Relaxed structures from a DFT study of interstitial F in amorphous In-Ga-Zn oxide (In:Ga:Zn = 3:1:2)

They can include metastable forms and reference structures, such as a clean host or a free molecule. Learned potentials proposed many of the starting structures, and made any amorphous part.

A periodic cell (FGa12In36O96Zn24, charge -1), relaxed in r2SCAN:
169
Lattice="12.8635 0 0 0 12.8635 0 0 0 12.8635" pbc="T T T"
In 9.921 7.803 0.036
Zn 3.138 5.795 0.235
Ga 12.063 9.963 0.189
In 3.658 12.279 0.16
O 6.451 1.43 0.281
O 12.051 7.992 0.343
Zn 4.145 8.831 0.33
O 6.1 8.843 0.324
O 10.16 9.812 0.274
In 12.761 4.599 0.405
O 10.904 3.329 0.495
O 2.909 10.349 0.633
O 1.353 3.198 0.659
O 4.363 4.107 0.745
O 1.264 6.308 0.759
O 3.481 1.309 0.96
Zn 8.319 1.337 1.166
In 6.889 10.659 1.196
O 7.944 3.431 1.264
In 6.338 6.855 1.294
O 4.217 7.078 1.25
In 9.604 4.778 1.384
O 8.483 12.053 1.362
O 8.534 6.838 1.474
O 5.262 11.922 1.543
O 0.116 0.636 1.591
Zn 11.592 2.031 1.733
O 0.157 10.482 1.705
Zn 1.815 1.823 1.913
O 11.56 5.471 2.004
In 5.413 1.059 2.09
In 12.668 7.299 2.244
Ga 1.963 10.104 2.256
O 9.949 1.1 2.537
Ga 4.438 4.305 2.558
O 7.729 9.431 2.653
O 6.101 5.261 2.82
O 10.681 8.176 2.842
Ga 8.861 7.987 2.938
F 3.76 9.587 2.93
O 1.553 8.394 2.966
Ga 9.263 12.233 2.971
O 3.04 5.245 3.221
In 3.424 7.345 3.18
In 12.68 12.136 3.226
O 7.199 1.395 3.311
O 4.869 2.688 3.307
In 7.392 3.501 3.333
O 12.119 2.916 3.437
O 9.482 4.026 3.459
O 1.808 11.541 3.471
O 10.783 11.451 3.615
O 2.089 2.027 3.763
O 5.21 7.641 4.126
Zn 10.971 9.559 4.119
In 11.429 4.932 4.181
O 0.11 6.516 4.19
O 8.039 11.835 4.31
In 10.412 2.021 4.404
O 8.039 7.303 4.392
Zn 7.427 9.954 4.496
Zn 1.714 5.323 4.59
Zn 3.727 1.907 4.708
Ga 0.615 2.296 4.763
O 12.434 0.674 4.908
In 6.409 6.117 4.953
Zn 7.445 0.628 5.118
Ga 2.648 11.525 5.09
O 4.032 12.759 5.055
O 6.777 4.049 5.234
In 1.099 8.238 5.237
O 12.546 9.711 5.217
O 9.344 9.657 5.261
O 0.486 4.14 5.392
O 2.723 6.896 5.406
O 10.39 6.203 5.577
O 2.788 9.733 5.663
O 9.347 0.862 5.756
Zn 9.54 11.62 5.768
O 10.732 3.454 5.914
In 4.515 8.525 5.923
O 6.238 9.675 5.956
In 8.983 7.85 6.218
O 4.278 2.439 6.52
O 1.255 1.962 6.63
O 7.897 6.075 6.731
O 5.244 6.638 6.738
O 1.799 11.932 6.719
Zn 11.695 6.738 6.822
O 6.577 0.849 6.931
In 4.492 0.195 7.048
In 6.282 3.086 6.962
In 9.454 4.759 7.027
Zn 11.849 9.839 7.01
In 0.038 0.165 7.107
In 12.455 3.583 7.23
O 0.55 7.368 7.155
O 11.159 11.669 7.151
Zn 3.289 6.321 7.251
Zn 9.84 1.697 7.521
O 10.614 8.374 7.519
O 8.392 11.44 7.463
O 8.419 3.059 7.744
In 6.724 10.153 7.884
In 2.435 10.272 7.903
O 4.524 11.11 7.874
O 11.725 1.725 7.959
In 2.671 2.799 7.992
O 11.323 5.2 8.02
O 3.425 8.338 7.957
O 7.801 8.4 8.24
In 6.659 6.449 8.337
O 3.207 4.815 8.426
Ga 7.493 0.174 8.526
O 0.372 9.797 8.524
Ga 9.917 11.674 8.553
O 6.171 4.27 8.68
O 3.581 0.983 8.757
O 0.854 3.63 8.884
Ga 0.242 7.969 8.883
O 9.289 0.48 9.019
O 6.596 11.631 9.344
O 0.292 12.669 9.34
O 9.014 6.057 9.379
In 9.662 8.343 9.434
Zn 7.596 3.14 9.549
O 6.783 1.349 9.828
O 1.588 7.134 9.823
Ga 4.775 11.194 9.848
In 12.737 2.004 9.935
Zn 1.599 5.103 9.939
O 10.33 10.501 9.892
O 2.848 10.946 9.935
Zn 4.576 4.731 9.984
O 5.383 6.549 9.963
O 11.619 7.534 9.971
In 3.821 7.918 9.989
Zn 2.135 0.048 10.107
O 10.957 3.337 10.081
Zn 12.396 10.942 10.109
Zn 4.852 1.41 10.167
In 11.065 5.417 10.158
O 5.339 9.446 10.194
O 1.988 1.959 10.642
O 4.866 3.064 11.106
In 8.079 5.865 11.218
O 4.785 12.516 11.232
O 8.144 3.652 11.29
O 2.968 5.005 11.333
O 12.85 5.371 11.317
O 8.487 8.106 11.256
Zn 6.894 9.285 11.344
O 0.261 9.589 11.465
Zn 6.907 0.18 11.593
In 10.03 2.422 11.621
Zn 2.052 10.258 11.632
O 12.033 1.463 11.789
In 0.754 7.408 11.81
O 2.877 8.321 11.786
O 7.468 11.102 11.974
O 8.948 0.762 12.128
O 1.703 12.333 12.073
In 2.986 2.976 12.206
O 9.977 5.803 12.221
O 11.686 11.676 12.226
In 9.534 11.594 12.257
O 6.531 5.635 12.499
Ga 0.069 0.125 12.623
In 6.337 3.516 12.63

A periodic cell (FGa12In36O96Zn24, charge -1), relaxed in HSE06:
169
Lattice="12.8635 0 0 0 12.8635 0 0 0 12.8635" pbc="T T T"
In 9.907 7.828 0.042
Zn 3.129 5.789 0.234
Ga 12.057 9.968 0.192
In 3.652 12.284 0.162
O 6.45 1.456 0.276
O 12.038 8.001 0.34
Zn 4.142 8.83 0.324
O 6.102 8.863 0.341
O 10.156 9.824 0.296
In 12.772 4.605 0.382
O 10.911 3.334 0.493
O 2.918 10.358 0.643
O 1.372 3.23 0.652
O 4.384 4.109 0.739
O 1.258 6.327 0.722
O 3.477 1.313 0.937
Zn 8.309 1.375 1.199
O 7.953 3.45 1.246
O 4.223 7.078 1.247
In 6.874 10.679 1.219
In 9.617 4.814 1.35
In 6.33 6.848 1.265
O 8.468 12.086 1.405
O 8.502 6.891 1.46
O 5.266 11.958 1.541
O 0.097 0.655 1.586
O 0.17 10.479 1.698
Zn 11.567 2.058 1.768
Zn 1.814 1.843 1.897
O 11.596 5.465 1.964
In 5.414 1.095 2.065
In 12.661 7.288 2.231
Ga 1.965 10.088 2.261
O 9.953 1.123 2.624
Ga 4.455 4.306 2.551
O 7.733 9.477 2.669
O 6.109 5.266 2.814
O 10.661 8.166 2.842
Ga 8.838 8.008 2.937
F 3.75 9.579 2.935
O 1.552 8.37 2.957
Ga 9.27 12.245 3.002
O 3.049 5.242 3.203
In 3.422 7.33 3.174
In 12.694 12.131 3.184
O 7.194 1.45 3.308
O 4.833 2.676 3.289
In 7.457 3.545 3.323
O 9.46 4.217 3.391
O 12.123 2.923 3.465
O 1.79 11.512 3.491
O 10.807 11.456 3.586
O 2.086 1.986 3.753
In 11.389 4.92 4.143
O 5.186 7.631 4.136
Zn 10.963 9.561 4.109
O 0.092 6.481 4.168
O 8.049 11.854 4.334
O 8.01 7.345 4.402
In 10.575 1.859 4.511
Zn 7.42 9.966 4.52
Zn 1.703 5.316 4.563
Zn 3.73 1.875 4.697
Ga 0.654 2.297 4.782
O 12.443 0.67 4.901
In 6.409 6.126 4.942
Zn 7.472 0.666 5.109
Ga 2.627 11.503 5.112
O 4 12.741 5.098
O 6.791 4.062 5.221
In 1.09 8.201 5.234
O 12.531 9.646 5.222
O 9.34 9.654 5.267
O 0.538 4.11 5.427
O 2.711 6.882 5.398
O 10.381 6.19 5.565
O 2.785 9.713 5.673
O 9.358 0.836 5.809
Zn 9.514 11.597 5.806
O 10.74 3.447 5.86
In 4.51 8.524 5.917
O 6.213 9.688 5.977
In 8.991 7.838 6.21
O 4.292 2.44 6.503
O 1.266 1.915 6.633
O 7.908 6.076 6.738
O 5.25 6.645 6.722
O 1.744 11.879 6.72
Zn 11.671 6.719 6.833
O 6.582 0.86 6.938
In 6.281 3.097 6.94
In 9.446 4.733 6.952
Zn 11.851 9.823 7.013
In 0.041 0.151 7.142
In 4.509 0.202 7.061
O 0.538 7.333 7.146
In 12.449 3.581 7.223
Zn 3.298 6.319 7.244
O 11.165 11.659 7.159
O 10.599 8.354 7.508
O 8.383 11.419 7.488
Zn 9.83 1.689 7.578
O 8.424 3.065 7.73
O 11.73 1.731 7.946
In 6.723 10.137 7.897
In 2.441 10.264 7.908
O 4.504 11.129 7.886
In 2.673 2.799 7.953
O 11.287 5.159 7.996
O 3.43 8.34 7.967
O 7.791 8.389 8.242
In 6.65 6.45 8.317
O 3.205 4.795 8.404
Ga 7.487 0.16 8.533
O 0.391 9.765 8.513
Ga 9.917 11.652 8.557
O 3.587 1.014 8.744
O 6.177 4.271 8.65
O 0.859 3.61 8.866
Ga 0.259 7.944 8.867
O 9.281 0.446 9.035
O 6.581 11.62 9.336
O 0.284 12.668 9.345
O 9.04 6.08 9.413
In 9.667 8.323 9.426
Zn 7.582 3.143 9.54
O 6.79 1.338 9.836
O 1.59 7.124 9.831
O 10.373 10.447 9.834
In 12.748 2.009 9.935
Zn 1.599 5.091 9.938
O 5.363 6.548 9.922
O 11.629 7.511 9.937
O 2.839 10.946 9.936
Ga 4.764 11.192 9.852
Zn 4.567 4.728 9.967
In 3.832 7.932 9.99
Zn 2.125 0.044 10.124
O 10.966 3.334 10.092
In 11.061 5.408 10.13
Zn 12.396 10.903 10.076
Zn 4.853 1.409 10.171
O 5.342 9.454 10.211
O 1.98 1.947 10.667
O 4.876 3.071 11.101
In 8.102 5.874 11.226
O 4.768 12.514 11.232
O 8.151 3.664 11.274
O 2.965 4.986 11.33
O 12.83 5.373 11.303
O 8.501 8.123 11.255
Zn 6.908 9.312 11.367
O 0.252 9.594 11.472
Zn 6.917 0.198 11.608
In 10.044 2.435 11.633
Zn 2.048 10.256 11.642
O 12.034 1.459 11.77
In 0.733 7.412 11.795
O 2.881 8.332 11.77
O 7.486 11.13 12.012
O 1.691 12.325 12.091
O 8.971 0.793 12.179
In 2.997 2.976 12.199
O 9.969 5.826 12.247
O 11.662 11.688 12.27
In 9.53 11.636 12.37
O 6.541 5.644 12.475
Ga 0.058 0.131 12.62
In 6.349 3.53 12.615
